Relaxed structures: amorphous Ga53Zn33W14 oxide

A learned potential made each cell by melting and quenching, and DFT then relaxed it at 0 K.

A cell of the glass, with its volume free (Ga20O58W5Zn13), relaxed in r2SCAN+rVV10:
96
Lattice="10.5168 0 0 0 10.5168 0 0 0 10.5168" pbc="T T T"
O 2.759 2.53 0.249
O 4.622 4.443 0.189
Ga 5.331 2.718 0.541
O 1.669 8.459 0.493
Ga 3.501 8.94 0.577
O 9.914 3.255 0.715
Ga 2.734 4.541 0.667
Zn 6.303 5.477 0.863
O 0.037 6.345 0.892
O 7.003 3.453 1.025
O 0.902 0.533 1.056
Ga 6.438 8.479 1.118
O 7.633 6.99 1.299
O 4.747 7.836 1.357
O 8.468 0.747 1.523
W 2.597 1.151 1.501
O 2.811 6.321 1.631
Ga 10.405 4.714 1.776
O 4.612 1.687 1.864
Zn 10.142 1.699 1.934
Ga 0.89 7.584 2.018
O 1.603 4.122 2.117
O 3.178 9.988 2.258
O 5.384 5.595 2.712
O 8.876 4.848 2.768
O 9.964 8.482 2.779
O 7.033 9.089 2.769
Zn 7.867 3.155 2.963
W 4.006 6.687 3.002
Ga 8.285 7.7 3.048
O 2.32 1.809 3.113
Ga 7.834 0.188 3.172
O 1.987 7.881 3.524
O 6.787 1.616 3.643
Ga 4.978 1.584 3.681
O 9.611 2.311 3.666
Zn 2.245 3.765 3.927
O 4.488 8.149 3.931
O 0.454 5.787 4.126
Ga 3.054 9.435 4.152
O 3.059 5.667 4.307
O 4.385 3.274 4.36
Ga 9.088 5.43 4.531
Zn 0.003 9.338 4.485
O 7.255 4.138 4.637
O 8.763 10.132 4.65
O 8.163 6.957 4.667
O 4.209 0.361 4.82
O 1.616 10.199 5.198
W 5.635 4.325 5.315
Ga 10.201 2.691 5.354
W 1.619 6.66 5.357
O 1.507 2.905 5.507
O 5.402 6.01 5.481
O 0.136 7.765 5.847
Zn 2.62 1.39 5.934
O 9.432 4.344 6.016
O 2.816 7.931 5.962
Ga 8.325 0.078 6.363
Zn 5.171 10.223 6.546
O 9.581 1.48 6.618
O 6.704 0.825 6.729
O 1.578 5.569 6.733
O 5.71 3.65 6.976
Zn 2.045 9.388 7.111
O 5.637 8.43 7.19
O 3.463 0.182 7.403
Ga 9.847 7.967 7.537
O 8.813 9.411 7.629
Ga 9.17 4.668 7.836
O 3.087 2.8 7.879
O 4.322 5.829 7.851
Zn 6.764 2.234 8.007
Zn 1.698 4.08 7.998
Ga 10.175 1.651 8.36
O 10.456 3.466 8.44
W 5.086 7.301 8.447
O 0.971 8.399 8.439
O 9.342 6.422 8.457
Zn 4.459 4.024 8.605
O 1.054 0.584 8.808
O 7.744 3.891 8.763
Ga 3.436 1.303 8.921
O 5.257 2.072 9.329
O 3.704 8.068 9.348
O 8.559 1.399 9.373
Zn 1.763 6.976 9.509
O 2.109 5.172 9.591
O 6.343 6.737 9.585
Ga 0.657 9.702 9.968
Ga 8.379 3.076 10.308
O 9.475 9.055 10.314
O 6.521 9.673 10.297
O 3.387 0.138 10.394
Zn 9.035 7.103 10.366
Ga 8.186 10.375 10.393

A cell of the glass, with its volume free (Ga20O60W6Zn12), relaxed in r2SCAN+rVV10:
98
Lattice="10.8247 0 0 0 10.8247 0 0 0 10.8247" pbc="T T T"
O 4.166 0.827 0.037
Zn 10.588 1.944 0.114
O 9.715 5.377 0.156
O 1.631 6.478 0.441
O 4.927 4.292 0.46
W 2.559 0.207 0.56
O 8.714 1.79 0.675
O 7.778 7.351 0.773
Zn 4.67 2.444 0.853
Ga 6.445 8.515 0.854
Zn 6.795 3.998 0.951
O 0.077 8.357 1.024
Ga 10.365 10.095 1.035
O 0.825 3.847 1.296
O 6.285 10.333 1.429
Ga 8.899 6.272 1.636
O 0.972 0.302 1.741
O 8.747 9.979 1.741
Ga 7.572 0.861 1.81
O 6.281 2.306 1.967
O 4.991 8.179 1.989
Ga 0.959 7.159 2.21
O 3.304 10.522 2.214
O 3.178 2.619 2.285
O 7.874 4.84 2.26
W 1.894 3.807 2.726
Ga 5.038 9.953 2.755
O 2.518 5.47 2.928
O 10.245 6.408 2.92
Zn 3.777 7.237 3.098
O 2.093 8.164 3.201
Zn 1.702 10.083 3.439
O 8.14 0.663 3.586
Zn 4.977 2.485 3.619
Ga 8.829 9.737 3.582
O 5.292 4.374 3.877
Ga 7.152 4.558 3.882
O 5.067 0.652 4.012
O 0.852 3.368 4.127
O 10.587 9.755 4.2
O 8.153 8.241 4.269
O 5.576 9.197 4.486
Zn 9.451 6.875 4.715
O 1.722 0.759 4.844
O 4.576 6.629 4.785
O 3.346 3.346 4.87
O 7.407 3.168 5.086
O 7.664 5.851 5.109
Zn 6.531 7.553 5.12
Ga 8.122 1.532 5.171
Ga 0.124 0.122 5.524
Ga 1.858 2.444 5.516
W 4.205 4.98 5.468
W 5.142 10.577 5.73
O 9.856 1.56 5.778
O 3.452 9.927 5.921
O 7.162 0.183 6.029
O 4.854 1.438 6.431
O 2.694 5.388 6.398
O 10.404 6.821 6.36
Zn 7.405 4.558 6.558
O 5.416 4.634 6.696
Zn 0.988 5.694 7.09
O 6.056 7.327 7.08
O 0.679 10.384 7.219
O 1.289 2.742 7.254
O 5.588 9.739 7.439
Ga 2.48 10.027 7.503
Zn 10.146 2.392 7.561
O 8.911 3.968 7.569
Ga 7.449 10.519 7.803
Ga 9.684 7.455 7.939
O 8.732 9.14 7.923
O 3.297 8.478 8.162
O 8.992 0.898 8.295
Ga 4.841 1.326 8.329
O 3.066 0.689 8.398
W 5.032 7.889 8.416
Ga 10.187 10.189 8.582
O 8.343 6.338 8.665
Ga 2.32 2.503 8.842
O 4.204 2.981 8.786
O 0.049 5.722 8.766
O 0.195 8.406 8.873
O 6.474 0.858 8.969
O 4.546 6.269 9.066
W 9.012 4.764 9.288
O 10.381 3.339 9.551
O 2.28 4.288 9.592
Ga 4.111 4.613 9.706
Zn 7.96 1.778 9.762
O 5.883 8.574 9.845
O 7.559 3.873 9.942
O 10.591 0.008 10.225
Ga 0.791 4.971 10.431
Ga 1.134 8.016 10.354
O 1.741 1.718 10.523
O 2.362 9.474 10.533

A cell of the glass, with its volume free (Ga22O61W5Zn13), relaxed in r2SCAN+rVV10:
101
Lattice="10.8584 0 0 0 10.8584 0 0 0 10.8584" pbc="T T T"
O 5.676 0.214 0.099
O 6.853 3.179 0.124
O 3.099 9.549 0.073
Ga 1.709 0.078 0.234
Zn 4.51 1.843 0.195
O 4.151 3.743 0.583
O 8.38 0.31 0.808
O 10.186 6.164 0.772
Zn 5.652 7.016 0.835
Zn 6.966 9.785 0.776
Ga 9.93 10.324 1.05
O 2.956 1.155 1.115
O 1.222 3.673 1.052
Zn 7.372 1.775 1.488
O 1.952 7.742 1.476
Ga 10.597 4.596 1.721
O 0.531 0.395 1.819
Ga 3.276 9.055 1.933
Ga 0.202 7.344 2.035
Zn 1.699 2.116 2.161
Ga 4.84 4.032 2.281
O 5.59 5.717 2.315
O 10.275 8.981 2.307
O 4.922 8.421 2.356
O 7.527 8.729 2.355
O 6.054 2.678 2.638
O 9.711 3.329 2.656
O 0.409 5.818 3.037
O 6.913 0.243 3.208
Ga 0.711 10.038 3.369
O 2.58 9.952 3.35
O 3.431 3.918 3.524
Ga 5.011 6.942 3.554
Zn 2.034 5.212 3.847
W 7.043 9.349 3.958
Ga 5.917 1.516 4.082
O 1.34 2.131 4.069
O 3.3 6.672 4.075
Ga 10.608 3.19 4.233
O 0.706 8.323 4.393
O 4.163 1.356 4.484
O 6.371 7.602 4.621
Ga 2.95 2.674 4.839
O 8.494 9.371 4.934
Zn 3.677 10.465 4.947
O 10.746 10.669 4.901
Ga 2.319 7.783 5.122
O 0.705 4.451 5.245
O 5.709 10.059 5.156
O 7.783 5.046 5.349
O 6.828 2.231 5.549
O 9.599 2.589 5.628
Ga 10.279 8.915 5.7
Zn 10.698 6.026 5.792
O 5.29 4.516 6.039
Zn 7.577 6.916 6.039
O 3.441 8.892 6.005
Ga 10.425 1.02 6.192
O 9.428 7.317 6.153
W 6.942 3.835 6.339
O 1.484 6.868 6.445
O 3.139 2.893 6.677
O 8.805 0.361 6.918
Zn 5.394 9.155 6.868
O 2.608 0.324 7.044
Zn 10.387 3.673 7.138
O 0.166 9.571 7.324
O 0.605 2.009 7.374
Ga 4.195 4.137 7.645
Zn 2.319 9.267 7.596
O 8.338 3.93 7.675
O 6.616 7.585 7.663
O 3.657 5.864 7.891
O 6.219 10.748 7.985
O 0.198 5.175 8.094
Ga 1.829 6.158 8.098
W 2.352 1.688 8.202
O 6.012 3.651 8.208
W 7.886 0.264 8.42
O 4.24 9.001 8.486
Zn 4.897 7.108 8.752
O 2.826 3.452 8.998
O 1.573 7.973 8.951
Ga 10.595 8.85 8.972
O 3.89 1.087 9.171
O 8.053 1.851 9.19
O 9.56 7.286 9.213
Ga 7.718 7.574 9.224
O 8.615 9.643 9.189
O 1.325 1.131 9.602
W 7.596 3.945 9.557
O 7.139 5.688 9.665
Ga 10.444 5.71 9.807
Ga 4.556 10.264 9.752
O 9.319 4.171 10.1
O 1.626 5.767 10.124
O 4.147 6.788 10.519
O 6.636 8.217 10.547
O 0.195 9.752 10.534
Ga 2.482 7.538 10.554
Ga 2.52 4.213 10.709

A cell of the glass, with its volume free (Ga20O61W6Zn13), relaxed in r2SCAN+rVV10:
100
Lattice="10.9041 0 0 0 10.9041 0 0 0 10.9041" pbc="T T T"
O 1.668 0.132 0.061
O 4.426 0.797 0.12
Zn 6.611 8.375 0.24
O 7.524 10.062 0.166
W 9.188 2.669 0.355
W 0.233 7.625 0.394
O 1.939 8.232 0.649
O 10.217 9.112 0.789
O 6.106 4.861 1.148
O 6.613 1.713 1.186
O 8.73 4.165 1.22
Ga 7.693 5.787 1.199
Ga 8.934 10.542 1.193
Ga 4.633 5.904 1.539
O 10.842 6.307 1.518
Ga 2.019 9.958 1.48
Zn 2.961 2.87 1.591
O 9.342 1.445 1.703
O 5.541 7.504 1.718
Ga 5.034 0.792 1.965
Zn 6.3 3.285 2.244
O 3.589 10.356 2.349
O 1.48 2.128 2.605
O 4.415 2.448 2.716
Zn 4.977 8.948 2.711
O 8.129 6.245 2.926
O 8.86 9.927 2.947
O 3.727 5.294 3.015
O 1.115 9.856 3.116
O 6.008 10.548 3.1
Zn 10 5.966 3.249
O 10.797 4.262 3.664
Ga 10.394 9.404 3.859
W 0.879 2.874 4.107
O 6.446 3.984 4.054
Ga 7.525 10.556 4.104
O 10.577 7.582 4.154
Zn 2.735 9.973 4.223
Zn 4.31 3.806 4.358
Zn 3.949 6.629 4.37
Ga 7.316 5.595 4.455
O 4.125 8.568 4.515
O 7.808 1.216 4.999
O 2.28 3.457 5.053
O 5.989 6.698 5.07
O 10.847 1.775 5.153
O 7.397 9.19 5.399
O 2.732 0.476 5.542
O 8.899 5.505 5.494
O 9.932 10.15 5.472
Zn 6.856 2.846 5.643
O 4.888 2.238 5.742
Ga 5.674 8.545 5.675
O 3.8 5.413 5.885
Ga 10.723 7.139 5.897
Ga 9.355 1.063 6.038
O 1.442 8.197 6.229
O 0.306 5.434 6.421
O 8.796 2.957 6.549
O 5.332 10.438 6.483
W 4.13 0.855 6.601
Zn 2.171 4.839 6.686
O 6.526 4.446 6.804
Ga 8.737 9.332 6.794
Ga 5.341 5.912 6.853
W 9.502 4.543 7.047
O 9.619 7.752 7.176
O 5.23 7.813 7.292
O 9.088 0.164 7.638
O 3.128 9.961 7.797
W 1.881 8.751 7.883
O 10.711 3.691 8.076
O 3.863 1.473 8.266
O 8.542 5.284 8.39
O 2.458 4.312 8.484
O 7.774 8.972 8.471
Zn 5.747 9.457 8.464
Zn 6.789 4.181 8.718
O 5.031 5.632 8.718
O 1.357 1.466 8.826
O 2.565 7.365 8.753
O 0.512 9.503 8.791
O 6.422 0.474 8.919
Zn 8.777 7.261 8.99
Ga 1.161 3.276 9.282
Ga 8.099 10.696 9.267
Ga 4.243 7.067 9.598
Ga 0.308 0.238 9.656
O 5.437 3.254 9.691
Ga 3.919 4.297 9.664
O 10.757 7 9.693
O 8.038 2.667 9.878
Ga 2.966 1.192 9.961
O 5.013 8.615 10.041
O 9.559 0.532 10.309
Ga 5.999 1.615 10.3
O 2.719 3.009 10.639
O 10.833 3.112 10.715
O 7.985 6.995 10.79
O 3.639 5.789 10.879

A cell of the glass, with its volume free (Ga20O58W5Zn13), relaxed in r2SCAN+rVV10:
96
Lattice="10.7565 0 0 0 10.7565 0 0 0 10.7565" pbc="T T T"
Ga 5.858 0.139 0.229
Zn 4.946 7.882 0.333
O 8.697 2.543 0.443
Ga 9.263 0.8 0.582
O 1.942 1.641 0.657
O 4.063 6.128 0.733
O 7.651 10.544 0.734
W 1.61 7.885 0.796
Ga 3.762 1.735 0.928
O 6.336 4.351 0.891
O 3.23 8.663 1.08
Ga 7.637 6.042 1.249
O 0.339 9.029 1.207
Zn 0.279 4.898 1.509
O 4.656 0.309 1.738
O 3.838 3.398 1.657
W 4.885 4.911 1.746
O 1.324 6.455 1.851
O 8.546 7.626 1.882
O 5.717 8.793 2.043
Ga 7.545 9.118 2.022
O 10.256 0.721 2.178
Zn 8.944 3.231 2.216
O 9.04 5.171 2.151
Ga 0.986 1.906 2.262
O 6.216 6.066 2.644
O 0.142 3.439 2.674
W 4.148 9.508 2.957
Zn 10.452 9.623 2.978
O 2.472 10.094 3.001
Zn 9.69 6.691 3.25
O 2.293 1.84 3.522
O 8.366 9.826 3.505
O 8.125 2.276 3.606
O 4.354 4.879 3.625
O 3.718 7.815 3.689
O 0.269 7.93 3.981
Zn 3.416 3.21 4.175
Ga 8.816 0.755 4.318
O 4.946 10.219 4.402
Ga 5.734 5.964 4.52
Zn 1.744 0.375 4.641
Ga 2.097 7.694 4.565
Zn 8.618 3.734 4.761
O 10.46 10.65 4.835
O 5.069 2.421 5.033
O 9.677 5.45 4.98
O 6.874 7.352 5.076
O 7.056 4.698 5.325
Zn 7.602 9.127 5.313
O 1.869 9.26 5.493
O 7.424 0.354 5.657
Ga 5.531 0.758 5.656
O 2.018 3.979 5.733
Ga 10.722 9.001 5.814
O 9.396 2.194 5.928
Ga 0.525 5.175 5.951
Ga 8.252 6.399 5.956
O 1.852 6.538 5.984
O 9.123 8.14 6.138
O 2.696 0.789 6.246
O 4.842 5.483 6.18
Ga 5.647 3.715 6.295
Zn 2.22 2.432 6.929
Ga 3.253 4.983 6.887
W 8.351 1.718 7.329
O 6.703 2.455 7.28
Ga 2.387 10.058 7.315
O 5.208 0.136 7.376
O 4.115 3.29 7.48
O 10.639 5.143 7.625
O 0.646 9.199 7.627
O 7.935 5.839 7.695
O 3.479 8.579 7.701
Zn 1.937 7.377 7.969
O 8.561 0.108 8.054
O 6.543 8.071 8.104
Ga 5.102 9.247 8.209
Zn 4.326 1.572 8.472
O 9.061 2.825 8.529
O 2.558 5.546 8.481
O 1.33 2.712 8.592
Zn 9.987 9.689 8.813
O 2.686 0.319 8.916
Ga 1.056 4.529 8.876
W 7.704 7.027 9.059
O 9.08 8.087 9.317
Ga 1.32 1.236 9.703
O 1.342 7.51 9.864
O 10.469 0.376 10.009
Ga 9.16 3.891 10.024
O 5.238 9.494 10.016
O 8.331 5.496 10.204
O 5.028 1.656 10.297
O 0.148 4.372 10.449
O 6.655 7.104 10.629

A cell of the glass, with its volume free (Ga22O61W5Zn13), relaxed in r2SCAN+rVV10:
101
Lattice="10.7464 0 0 0 10.7464 0 0 0 10.7464" pbc="T T T"
O 4.802 0.512 0.028
O 8.544 4.018 0.054
O 2.683 4.999 0.072
Ga 6.45 10.433 0.177
Zn 9.209 2.199 0.296
Ga 9.98 5.414 0.512
O 2.341 8.47 0.457
Ga 3.522 9.885 0.487
O 10.533 0.888 0.668
O 8.619 6.674 0.894
Ga 0.552 8.235 0.867
Zn 9.189 10.161 0.876
O 0.685 6.414 1.136
Zn 5.463 6.867 1.4
O 4.997 9.022 1.356
Ga 4.853 3.526 1.472
O 0.13 3.915 1.469
Ga 1.843 4.703 1.726
O 6.039 4.875 1.665
O 2.73 0.253 1.778
Ga 7.698 4.14 1.772
O 7.45 10.403 1.848
O 3.131 3.268 2.064
Zn 0.863 0.341 2.178
O 8.524 2.467 2.278
O 3.71 6.411 2.269
O 10.591 9.351 2.272
O 5.394 2.025 2.512
Ga 3.561 1.566 2.738
Ga 8.381 6.887 2.702
O 6.69 7.563 2.83
Ga 6.175 9.313 2.751
O 8.578 5.065 3.045
Zn 7.135 1.261 3.125
Ga 10.172 3.122 3.051
O 0.767 1.809 3.481
O 1.905 5.183 3.553
O 1.658 7.92 3.728
W 3.019 6.818 3.886
O 9.581 7.268 4.035
Ga 10.679 8.748 4.047
O 6.104 10.433 4.217
O 3.27 1.165 4.513
O 4.347 7.859 4.504
O 0.961 10.234 4.63
O 10.359 3.892 4.668
O 7.809 2.267 4.871
Zn 9.298 5.486 4.983
W 1.389 1.119 5.243
Ga 1.275 4.61 5.244
Zn 5.016 0.905 5.374
O 9.365 9.499 5.353
Zn 5.62 8.827 5.521
O 2.939 5.899 5.614
O 7.32 5.008 5.652
O 7.258 7.801 5.807
O 5.391 2.879 5.892
O 2.029 3.023 5.872
O 10.593 1.567 6.104
W 7.196 3.146 6.25
O 0.216 5.864 6.151
W 8.66 8.653 6.744
O 4.904 10.177 6.651
O 2.149 0.417 6.782
Zn 3.673 2.967 6.877
Ga 6.659 6.213 6.909
O 2.714 8.671 7.048
O 8.848 3.764 7.235
Ga 3.196 6.839 7.196
Ga 10.428 2.834 7.433
O 5.044 7.053 7.378
O 7.189 1.843 7.544
O 10.053 7.86 7.483
O 8.134 10.006 7.777
W 3.417 10.147 7.85
O 4.142 1.354 7.993
Ga 0.257 6.111 7.964
O 6.54 4.687 8.142
O 0.686 4.143 8.23
O 3.676 4.429 8.182
O 7.54 7.298 8.224
Ga 8.346 0.894 8.589
O 1.998 6.523 8.571
O 10.036 1.623 8.811
Zn 8.336 4.668 8.942
Ga 5.828 7.899 9.063
O 4.439 9.15 9.094
Ga 2.174 4.114 9.286
Ga 5.108 4.8 9.312
O 9.799 5.926 9.389
O 2.427 10.524 9.427
Zn 0.919 0.951 9.843
Ga 4.035 1.831 9.754
O 2.274 2.381 9.91
Zn 8.655 7.717 9.924
O 5.034 6.501 10.139
O 6.973 8.842 10.183
O 7.805 0.867 10.316
O 5.087 3.269 10.369
Zn 2.865 6.86 10.39
O 10.078 8.923 10.409
